Relaxed structures: Fm-3m YSb(100) on Pm-3n Cr3Si(110)

6 cells of YSb(100) on 4 of Cr3Si(110), with [001] along [1-10]; the film is strained by +2.0% and −3.8% in the plane and +0.5% along its normal. The learned potential PET-MAD placed the film on the substrate, for up to three pairs of terminations. DFT then relaxed up to 6 Å on each side of the interface, with the rest of the substrate held and the rest of the film rigid, and the same atoms of each slab alone.

The interface (96 Cr, 24 Sb, 32 Si and 24 Y atoms), relaxed in r2SCAN+rVV10:
176
Lattice="0 6.3158 0 -17.8636 0 0 0 0 38.4" pbc="T T F"
Si -15.627 3.178 7.632
Si -11.161 3.178 7.632
Si -6.696 3.178 7.632
Si -2.229 3.178 7.632
Si -17.86 6.297 7.631
Si -13.394 6.297 7.631
Si -8.928 6.297 7.631
Si -4.462 6.297 7.631
Cr -17.86 3.904 8.312
Cr -13.394 3.904 8.312
Cr -8.928 3.904 8.312
Cr -4.463 3.904 8.312
Cr -15.628 5.572 8.313
Cr -11.162 5.572 8.313
Cr -6.696 5.572 8.313
Cr -2.23 5.572 8.313
Cr -16.748 1.581 9.143
Cr -14.512 1.579 9.144
Cr -12.282 1.581 9.143
Cr -10.046 1.579 9.144
Cr -7.816 1.581 9.143
Cr -5.58 1.579 9.144
Cr -3.35 1.581 9.143
Cr -1.114 1.579 9.144
Cr -15.631 4.001 9.902
Cr -11.165 4.001 9.902
Cr -6.699 4.001 9.902
Cr -2.233 4.001 9.902
Cr -13.398 5.474 9.901
Cr -8.932 5.474 9.901
Cr -4.466 5.474 9.901
Cr 0 5.474 9.901
Si -13.397 3.162 10.7
Si -8.931 3.162 10.7
Si -4.465 3.162 10.7
Si 0.001 3.162 10.7
Si -15.631 6.313 10.699
Si -11.165 6.313 10.699
Si -6.699 6.313 10.699
Si -2.233 6.313 10.699
Cr -13.399 0.798 11.479
Cr -8.933 0.798 11.479
Cr -4.467 0.798 11.479
Cr -0.001 0.798 11.479
Cr -15.63 2.359 11.479
Cr -11.165 2.359 11.479
Cr -6.699 2.359 11.479
Cr -2.233 2.359 11.479
Cr -16.749 4.736 12.276
Cr -14.513 4.737 12.276
Cr -12.283 4.736 12.276
Cr -10.047 4.737 12.276
Cr -7.817 4.736 12.276
Cr -5.582 4.737 12.276
Cr -3.351 4.736 12.276
Cr -1.116 4.737 12.276
Cr -15.631 0.79 13.053
Cr -11.165 0.79 13.053
Cr -6.699 0.79 13.053
Cr -2.233 0.79 13.053
Cr -13.398 2.368 13.053
Cr -8.932 2.368 13.053
Cr -4.466 2.368 13.053
Cr 0 2.368 13.053
Si -13.398 0 13.842
Si -8.932 0 13.842
Si -4.466 0 13.842
Si 0 0 13.842
Si -15.631 3.158 13.842
Si -11.165 3.158 13.842
Si -6.699 3.158 13.842
Si -2.233 3.158 13.842
Cr -13.392 3.968 14.641
Cr -8.932 3.953 14.621
Cr -4.472 3.968 14.641
Cr 0 3.973 14.631
Cr -15.625 5.513 14.623
Cr -2.239 5.513 14.623
Cr -11.164 5.507 14.659
Cr -6.7 5.507 14.658
Cr -16.754 1.594 15.409
Cr -14.509 1.586 15.417
Cr -12.271 1.562 15.436
Cr -10.056 1.56 15.43
Cr -7.807 1.56 15.429
Cr -5.592 1.563 15.436
Cr -3.354 1.587 15.416
Cr -1.109 1.594 15.409
Cr -15.633 3.952 16.196
Cr -2.232 3.952 16.197
Cr -8.932 5.526 16.228
Cr -13.386 5.562 16.233
Cr -4.477 5.562 16.232
Cr 0 5.551 16.218
Cr -11.184 3.898 16.264
Cr -6.679 3.9 16.263
Si -15.638 0.043 16.936
Si -2.226 0.043 16.936
Si -8.931 3.151 16.932
Si -13.38 3.128 16.964
Si -4.484 3.128 16.966
Si -0.001 3.187 16.957
Si -11.194 6.309 17.05
Si -6.669 6.311 17.047
Cr -8.932 0.862 17.787
Cr 0 0.824 17.887
Cr -15.659 2.362 17.852
Cr -2.206 2.363 17.852
Cr -13.424 0.833 17.964
Cr -4.441 0.831 17.968
Cr -11.168 2.308 17.989
Cr -6.695 2.31 17.991
Cr -14.548 4.757 18.391
Cr -3.316 4.758 18.392
Cr -10.059 4.681 18.511
Cr -7.808 4.691 18.507
Cr -16.702 4.798 18.518
Cr -1.16 4.801 18.52
Cr -12.345 4.681 18.602
Cr -5.52 4.684 18.599
Cr -0.002 2.531 19.198
Cr -8.923 2.561 19.245
Cr -15.632 0.745 19.274
Cr -2.226 0.744 19.274
Cr -13.812 2.605 19.303
Cr -4.049 2.607 19.307
Cr -10.554 0.398 19.444
Cr -7.289 0.401 19.444
Sb -17.856 4.412 21.107
Sb -11.874 5.176 21.245
Sb -5.973 5.17 21.248
Y -14.851 4.82 21.393
Y -2.996 4.82 21.395
Sb -8.924 1.424 21.521
Y -11.853 2.083 21.455
Y -5.994 2.074 21.468
Y -8.923 4.651 21.51
Y -17.857 1.155 21.633
Sb -14.844 1.671 21.566
Sb -3.005 1.672 21.567
Sb -11.895 1.757 24.549
Y -17.855 4.749 24.535
Sb -14.883 4.853 24.516
Y -11.903 4.911 24.497
Y -5.942 4.911 24.497
Sb -2.962 4.852 24.517
Sb -17.855 1.609 24.627
Y -14.872 1.702 24.593
Y -8.923 1.713 24.6
Y -2.974 1.701 24.594
Sb -5.951 1.757 24.554
Sb -8.923 4.866 24.573
Sb -14.877 1.704 27.604
Sb -8.923 1.704 27.604
Sb -2.968 1.704 27.604
Sb -17.854 4.862 27.604
Sb -11.9 4.862 27.604
Sb -5.945 4.862 27.604
Y -17.855 1.701 27.695
Y -11.9 1.701 27.695
Y -5.945 1.701 27.695
Y -14.877 4.859 27.695
Y -8.923 4.859 27.695
Y -2.968 4.859 27.695
Y -14.879 1.701 30.598
Y -8.925 1.701 30.598
Y -2.97 1.701 30.598
Y -17.857 4.859 30.598
Y -11.902 4.859 30.598
Y -5.947 4.859 30.598
Sb -17.855 1.704 30.872
Sb -11.901 1.704 30.872
Sb -5.946 1.704 30.872
Sb -14.878 4.862 30.872
Sb -8.924 4.862 30.872
Sb -2.969 4.862 30.872

The slab of Pm-3n Cr3Si(110) alone (96 Cr and 32 Si atoms), relaxed in r2SCAN+rVV10:
128
Lattice="0 6.3158 0 -17.8636 0 0 0 0 25.6" pbc="T T F"
Si -15.627 3.178 6.998
Si -11.161 3.178 6.998
Si -6.696 3.178 6.998
Si -2.229 3.178 6.998
Si -17.86 6.297 6.997
Si -13.394 6.297 6.997
Si -8.928 6.297 6.997
Si -4.462 6.297 6.997
Cr -17.86 3.904 7.678
Cr -13.394 3.904 7.678
Cr -8.928 3.904 7.678
Cr -4.463 3.904 7.678
Cr -15.628 5.572 7.68
Cr -11.162 5.572 7.68
Cr -6.696 5.572 7.68
Cr -2.23 5.572 7.68
Cr -16.748 1.581 8.51
Cr -14.512 1.579 8.51
Cr -12.282 1.581 8.51
Cr -10.046 1.579 8.51
Cr -7.816 1.581 8.51
Cr -5.58 1.579 8.51
Cr -3.35 1.581 8.51
Cr -1.114 1.579 8.51
Cr -15.631 4.001 9.269
Cr -11.165 4.001 9.269
Cr -6.699 4.001 9.269
Cr -2.233 4.001 9.269
Cr -13.398 5.474 9.267
Cr -8.932 5.474 9.267
Cr -4.466 5.474 9.267
Cr 0 5.474 9.267
Si -13.397 3.162 10.066
Si -8.931 3.162 10.066
Si -4.465 3.162 10.066
Si 0.001 3.162 10.066
Si -15.631 6.313 10.065
Si -11.165 6.313 10.065
Si -6.699 6.313 10.065
Si -2.233 6.313 10.065
Cr -13.399 0.798 10.845
Cr -8.933 0.798 10.845
Cr -4.467 0.798 10.845
Cr -0.001 0.798 10.845
Cr -15.63 2.359 10.845
Cr -11.165 2.359 10.845
Cr -6.699 2.359 10.845
Cr -2.233 2.359 10.845
Cr -16.749 4.736 11.642
Cr -14.513 4.737 11.642
Cr -12.283 4.736 11.642
Cr -10.047 4.737 11.642
Cr -7.817 4.736 11.642
Cr -5.582 4.737 11.642
Cr -3.351 4.736 11.642
Cr -1.116 4.737 11.642
Cr -15.631 0.79 12.419
Cr -11.165 0.79 12.419
Cr -6.699 0.79 12.419
Cr -2.233 0.79 12.419
Cr -13.398 2.368 12.419
Cr -8.932 2.368 12.419
Cr -4.466 2.368 12.419
Cr 0 2.368 12.419
Si -13.398 0 13.208
Si -8.932 0 13.208
Si -4.466 0 13.208
Si 0 0 13.208
Si -15.631 3.158 13.208
Si -11.165 3.158 13.208
Si -6.699 3.158 13.208
Si -2.233 3.158 13.208
Cr -13.398 3.973 14.007
Cr -8.932 3.972 14.006
Cr -4.465 3.973 14.007
Cr 0 3.972 14.007
Cr -15.631 5.503 14.011
Cr -11.165 5.503 14.01
Cr -6.699 5.503 14.01
Cr -2.233 5.504 14.011
Cr -16.747 1.577 14.793
Cr -14.515 1.576 14.794
Cr -12.281 1.577 14.793
Cr -10.049 1.576 14.793
Cr -7.815 1.577 14.793
Cr -5.582 1.577 14.793
Cr -3.349 1.577 14.793
Cr -1.117 1.577 14.794
Cr -15.631 3.929 15.596
Cr -11.164 3.927 15.598
Cr -6.7 3.928 15.597
Cr -2.233 3.93 15.596
Cr -13.398 5.55 15.579
Cr -8.932 5.549 15.579
Cr -4.466 5.55 15.578
Cr -0.001 5.549 15.578
Si -15.63 0.013 16.344
Si -11.165 0.014 16.342
Si -6.699 0.014 16.343
Si -2.234 0.015 16.345
Si -13.397 3.136 16.333
Si -8.932 3.134 16.333
Si -4.466 3.136 16.333
Si 0 3.135 16.334
Cr -13.398 0.824 17.321
Cr -8.932 0.821 17.32
Cr -4.466 0.823 17.319
Cr -0.001 0.819 17.316
Cr -15.632 2.339 17.309
Cr -11.165 2.339 17.311
Cr -6.699 2.34 17.309
Cr -2.233 2.344 17.306
Cr -16.807 4.745 17.841
Cr -14.452 4.746 17.842
Cr -12.341 4.748 17.841
Cr -9.988 4.745 17.84
Cr -7.877 4.747 17.841
Cr -5.521 4.747 17.841
Cr -3.413 4.748 17.842
Cr -1.054 4.749 17.841
Cr -15.647 0.727 18.655
Cr -11.166 0.717 18.654
Cr -6.696 0.722 18.653
Cr -2.229 0.732 18.655
Cr -13.398 2.425 18.661
Cr -8.93 2.426 18.661
Cr -4.455 2.422 18.662
Cr -0.004 2.417 18.661

The strained slab of Fm-3m YSb(100) alone (24 Sb and 24 Y atoms), relaxed in r2SCAN+rVV10:
48
Lattice="0 6.3158 0 -17.8636 0 0 0 0 23.04" pbc="T T F"
Sb -14.873 1.696 6.753
Sb -8.919 1.696 6.753
Sb -2.964 1.696 6.753
Sb -17.851 4.854 6.753
Sb -11.896 4.854 6.753
Sb -5.942 4.854 6.753
Y -17.851 1.696 7.003
Y -11.896 1.696 7.003
Y -5.941 1.696 7.003
Y -14.873 4.853 7.003
Y -8.919 4.853 7.003
Y -2.964 4.853 7.003
Y -14.873 1.695 9.922
Y -8.918 1.695 9.922
Y -2.964 1.695 9.922
Y -17.85 4.853 9.922
Y -11.896 4.853 9.922
Y -5.941 4.853 9.922
Sb -17.85 1.695 10.016
Sb -11.896 1.695 10.016
Sb -5.941 1.695 10.016
Sb -14.873 4.853 10.016
Sb -8.918 4.853 10.016
Sb -2.964 4.853 10.016
Sb -14.873 1.695 13.021
Sb -8.918 1.695 13.021
Sb -2.964 1.695 13.021
Sb -17.85 4.853 13.021
Sb -11.896 4.853 13.021
Sb -5.941 4.853 13.021
Y -17.85 1.692 13.113
Y -11.896 1.692 13.113
Y -5.941 1.692 13.113
Y -14.873 4.85 13.113
Y -8.918 4.85 13.113
Y -2.964 4.85 13.113
Y -14.875 1.692 16.015
Y -8.92 1.692 16.015
Y -2.966 1.692 16.015
Y -17.852 4.85 16.015
Y -11.898 4.85 16.015
Y -5.943 4.85 16.015
Sb -17.851 1.695 16.289
Sb -11.896 1.695 16.289
Sb -5.942 1.695 16.289
Sb -14.874 4.853 16.289
Sb -8.919 4.853 16.289
Sb -2.965 4.853 16.289

The interface (96 Cr, 24 Sb, 32 Si and 24 Y atoms), relaxed in r2SCAN+rVV10:
176
Lattice="0 6.3158 0 -17.8636 0 0 0 0 38.4" pbc="T T F"
Si -17.859 0.022 7.329
Si -13.393 0.022 7.329
Si -8.927 0.022 7.329
Si -4.461 0.022 7.329
Cr -15.626 5.737 8.12
Cr -11.16 5.737 8.12
Cr -6.694 5.737 8.12
Cr -2.228 5.737 8.12
Cr -13.403 3.993 8.201
Cr -8.937 3.993 8.201
Cr -4.471 3.993 8.201
Cr -0.005 3.993 8.201
Cr -16.797 1.567 8.957
Cr -14.463 1.568 8.954
Cr -12.331 1.567 8.957
Cr -9.997 1.568 8.954
Cr -7.865 1.567 8.957
Cr -5.531 1.568 8.954
Cr -3.399 1.567 8.957
Cr -1.065 1.568 8.954
Cr -15.631 3.98 9.514
Cr -11.165 3.98 9.514
Cr -6.699 3.98 9.514
Cr -2.233 3.98 9.514
Cr -13.399 5.469 9.627
Cr -8.933 5.469 9.627
Cr -4.467 5.469 9.627
Cr -0.001 5.469 9.627
Si -13.397 3.174 10.492
Si -8.931 3.174 10.492
Si -4.466 3.174 10.492
Si 0 3.174 10.492
Si -15.63 6.306 10.483
Si -11.164 6.306 10.483
Si -6.698 6.306 10.483
Si -2.232 6.306 10.483
Cr -15.63 2.378 11.219
Cr -11.165 2.378 11.219
Cr -6.699 2.378 11.219
Cr -2.233 2.378 11.219
Cr -13.397 0.812 11.273
Cr -8.931 0.812 11.273
Cr -4.466 0.812 11.273
Cr 0 0.812 11.273
Cr -16.742 4.737 12.03
Cr -14.52 4.738 12.03
Cr -12.276 4.737 12.03
Cr -10.054 4.738 12.03
Cr -7.81 4.737 12.03
Cr -5.588 4.738 12.03
Cr -3.345 4.737 12.03
Cr -1.122 4.738 12.03
Cr -15.631 0.79 12.813
Cr -11.165 0.79 12.813
Cr -6.699 0.79 12.813
Cr -2.233 0.79 12.813
Cr -13.398 2.368 12.813
Cr -8.932 2.368 12.813
Cr -4.466 2.368 12.813
Cr 0 2.368 12.813
Si -13.398 0 13.602
Si -8.932 0 13.602
Si -4.466 0 13.602
Si 0 0 13.602
Si -15.631 3.158 13.602
Si -11.165 3.158 13.602
Si -6.699 3.158 13.602
Si -2.233 3.158 13.602
Cr -13.4 3.974 14.423
Cr -8.932 3.968 14.4
Cr -4.464 3.974 14.424
Cr 0 3.971 14.424
Cr -15.63 5.52 14.407
Cr -11.17 5.523 14.398
Cr -6.694 5.523 14.398
Cr -2.234 5.52 14.407
Cr -16.748 1.567 15.2
Cr -14.503 1.576 15.194
Cr -12.286 1.584 15.195
Cr -10.046 1.582 15.18
Cr -7.818 1.582 15.18
Cr -5.578 1.584 15.195
Cr -3.361 1.576 15.194
Cr -1.116 1.567 15.2
Cr -8.932 5.526 15.938
Cr -15.633 3.942 15.975
Cr -11.18 3.949 15.962
Cr -6.684 3.95 15.962
Cr -2.231 3.942 15.976
Cr -13.401 5.537 15.995
Cr -4.463 5.537 15.995
Cr 0 5.53 15.992
Si -8.932 3.17 16.731
Si -15.622 -0.001 16.763
Si -11.184 0.022 16.752
Si -6.68 0.022 16.752
Si -13.416 3.144 16.794
Si -4.448 3.145 16.794
Si 0 3.085 16.785
Si -2.242 6.315 16.764
Cr -8.932 0.807 17.545
Cr -11.163 2.33 17.541
Cr -6.701 2.33 17.541
Cr -15.619 2.281 17.561
Cr -2.246 2.281 17.562
Cr -13.38 0.824 17.735
Cr -4.485 0.824 17.735
Cr 0 0.761 17.785
Cr -16.771 4.722 18.222
Cr -1.093 4.721 18.222
Cr -10.042 4.794 18.245
Cr -7.822 4.794 18.245
Cr -12.281 4.739 18.283
Cr -5.583 4.739 18.284
Cr -14.462 4.803 18.356
Cr -3.402 4.804 18.358
Cr -8.933 2.346 18.999
Cr -15.628 0.669 19.121
Cr -2.236 0.669 19.122
Cr -11.195 0.76 19.139
Cr -6.67 0.76 19.139
Cr -13.335 2.483 19.21
Cr -4.529 2.483 19.21
Cr 0 2.477 19.24
Si -15.631 3.187 19.704
Si -10.99 3.195 19.742
Si -6.875 3.195 19.742
Si -2.233 3.186 19.704
Sb -8.933 6.112 20.315
Y -0.002 4.964 21.242
Sb -14.825 5.272 21.375
Sb -3.044 5.272 21.372
Sb -12.104 1.824 21.647
Sb -5.764 1.824 21.647
Y -11.853 5.111 21.569
Y -6.016 5.111 21.57
Sb -0.003 1.722 21.785
Y -8.934 2.42 21.796
Y -14.996 1.978 22.071
Y -2.874 1.978 22.072
Sb -11.891 5.136 24.715
Sb -5.981 5.136 24.716
Sb -0.004 5.096 24.663
Y -11.904 1.984 24.793
Sb -8.936 1.987 24.799
Y -5.968 1.983 24.794
Y -0.004 1.954 24.811
Y -14.896 5.121 24.75
Y -2.976 5.121 24.751
Y -8.936 5.159 24.857
Sb -14.875 1.97 24.972
Sb -2.997 1.97 24.972
Y -14.891 1.971 27.947
Sb -11.913 1.974 27.856
Y -8.936 1.971 27.947
Sb -5.959 1.974 27.856
Y -2.982 1.971 27.947
Sb -0.004 1.974 27.856
Sb -14.891 5.131 27.856
Y -11.914 5.129 27.947
Sb -8.936 5.131 27.856
Y -5.959 5.129 27.947
Sb -2.982 5.131 27.856
Y -0.004 5.129 27.947
Y -11.915 1.97 30.85
Y -5.961 1.97 30.85
Y -0.006 1.97 30.85
Y -14.893 5.128 30.85
Y -8.938 5.128 30.85
Y -2.984 5.128 30.85
Sb -14.892 1.973 31.124
Sb -8.937 1.973 31.124
Sb -2.982 1.973 31.124
Sb -11.914 5.131 31.124
Sb -5.96 5.131 31.124
Sb -0.005 5.131 31.124

The interface (96 Cr, 24 Sb, 32 Si and 24 Y atoms), relaxed in r2SCAN+rVV10:
176
Lattice="0 6.3158 0 -17.8636 0 0 0 0 38.4" pbc="T T F"
Cr -13.396 3.892 7.596
Cr -8.93 3.892 7.596
Cr -4.464 3.892 7.596
Cr 0.002 3.892 7.596
Cr -15.626 5.574 7.595
Cr -11.16 5.574 7.595
Cr -6.694 5.574 7.595
Cr -2.228 5.574 7.595
Cr -16.736 1.575 8.393
Cr -14.529 1.581 8.391
Cr -12.27 1.575 8.393
Cr -10.063 1.581 8.391
Cr -7.804 1.575 8.393
Cr -5.597 1.581 8.391
Cr -3.338 1.575 8.393
Cr -1.131 1.581 8.391
Cr -15.633 3.997 8.88
Cr -11.167 3.997 8.88
Cr -6.701 3.997 8.88
Cr -2.235 3.997 8.88
Cr -13.399 5.474 8.884
Cr -8.934 5.474 8.884
Cr -4.468 5.474 8.884
Cr -0.002 5.474 8.884
Si -13.398 3.176 9.882
Si -8.932 3.176 9.882
Si -4.466 3.176 9.882
Si 0 3.176 9.882
Si -15.63 6.292 9.885
Si -11.164 6.292 9.885
Si -6.699 6.292 9.885
Si -2.233 6.292 9.885
Cr -13.398 0.798 10.628
Cr -8.932 0.798 10.628
Cr -4.466 0.798 10.628
Cr 0 0.798 10.628
Cr -15.63 2.358 10.631
Cr -11.165 2.358 10.631
Cr -6.699 2.358 10.631
Cr -2.233 2.358 10.631
Cr -16.749 4.734 11.405
Cr -14.514 4.735 11.406
Cr -12.283 4.734 11.405
Cr -10.048 4.735 11.406
Cr -7.817 4.734 11.405
Cr -5.582 4.735 11.406
Cr -3.351 4.734 11.405
Cr -1.116 4.735 11.406
Cr -15.631 0.804 12.196
Cr -11.165 0.804 12.196
Cr -6.699 0.804 12.196
Cr -2.234 0.804 12.196
Cr -13.398 2.353 12.197
Cr -8.932 2.353 12.197
Cr -4.466 2.353 12.197
Cr 0 2.353 12.197
Si -13.398 0 12.98
Si -8.932 0 12.98
Si -4.466 0 12.98
Si 0 0 12.98
Si -15.631 3.158 12.98
Si -11.165 3.158 12.98
Si -6.699 3.158 12.98
Si -2.233 3.158 12.98
Cr -13.398 3.947 13.769
Cr -8.932 3.947 13.769
Cr -4.466 3.947 13.769
Cr 0 3.947 13.769
Cr -15.631 5.526 13.769
Cr -11.165 5.526 13.769
Cr -6.699 5.526 13.769
Cr -2.233 5.526 13.769
Cr -16.748 1.579 14.57
Cr -14.511 1.587 14.563
Cr -12.292 1.593 14.562
Cr -10.051 1.586 14.568
Cr -7.816 1.579 14.563
Cr -5.58 1.572 14.568
Cr -3.34 1.565 14.562
Cr -1.119 1.571 14.563
Cr -6.702 3.946 15.339
Cr -2.231 3.937 15.344
Cr -15.632 3.958 15.332
Cr -11.169 3.966 15.32
Cr -13.4 5.537 15.344
Cr -8.929 5.528 15.339
Cr -4.462 5.508 15.319
Cr 0.001 5.516 15.332
Si -15.622 0.016 16.145
Si -11.168 0.023 16.122
Si -6.716 0.01 16.147
Si -8.915 3.149 16.148
Si -4.464 3.136 16.122
Si -0.01 3.143 16.147
Si -13.418 3.177 16.177
Si -2.212 6.298 16.175
Cr -4.464 0.809 16.923
Cr -13.4 0.868 16.918
Cr -11.167 2.349 16.924
Cr -2.231 2.291 16.919
Cr -17.856 0.84 16.958
Cr -8.925 0.847 16.968
Cr -15.639 2.319 16.956
Cr -6.706 2.312 16.968
Cr -16.748 4.737 17.607
Cr -10.061 4.723 17.603
Cr -5.569 4.752 17.602
Cr -7.816 4.737 17.747
Cr -3.372 4.726 17.669
Cr -1.112 4.705 17.747
Cr -14.519 4.77 17.745
Cr -12.259 4.75 17.672
Cr -11.13 0.846 18.448
Cr -4.501 2.31 18.445
Cr -15.63 0.773 18.543
Cr -0.003 2.378 18.55
Cr -6.707 0.71 18.592
Cr -8.922 2.448 18.592
Cr -2.223 0.668 18.671
Cr -13.408 2.491 18.676
Si -13.292 0.088 19.131
Si -2.344 3.074 19.131
Si -15.702 3.235 19.216
Si -6.568 3.2 19.205
Si -11.16 3.27 19.239
Si -17.791 6.238 19.22
Si -4.469 6.204 19.239
Si -9.06 6.275 19.206
Sb -7.808 1.582 21.17
Y -13.727 4.511 21.25
Y -1.896 4.97 21.252
Y -10.825 1.266 21.415
Sb -13.813 1.428 21.411
Sb -1.791 1.74 21.399
Y -4.787 1.906 21.407
Y -7.81 4.74 21.359
Y -16.733 1.591 21.606
Sb -10.778 4.451 21.647
Sb -16.743 4.751 21.559
Sb -4.843 5.036 21.648
Y -7.807 1.591 24.524
Sb -13.767 4.698 24.53
Sb -7.808 4.748 24.548
Sb -1.85 4.798 24.53
Y -13.751 1.534 24.568
Sb -10.774 1.478 24.559
Sb -16.74 1.592 24.635
Y -1.865 1.648 24.566
Sb -4.84 1.699 24.555
Y -10.791 4.644 24.606
Y -16.74 4.749 24.587
Y -4.826 4.849 24.606
Sb -13.763 1.591 27.622
Sb -7.808 1.591 27.622
Sb -1.853 1.591 27.622
Sb -16.74 4.748 27.622
Sb -10.785 4.748 27.622
Sb -4.831 4.748 27.622
Y -16.74 1.588 27.714
Y -10.785 1.588 27.714
Y -4.831 1.588 27.714
Y -13.763 4.746 27.714
Y -7.808 4.746 27.714
Y -1.853 4.746 27.714
Y -13.765 1.587 30.616
Y -7.81 1.587 30.616
Y -1.855 1.587 30.616
Y -16.742 4.745 30.616
Y -10.787 4.745 30.616
Y -4.833 4.745 30.616
Sb -16.741 1.59 30.89
Sb -10.786 1.59 30.89
Sb -4.832 1.59 30.89
Sb -13.763 4.748 30.89
Sb -7.809 4.748 30.89
Sb -1.854 4.748 30.89
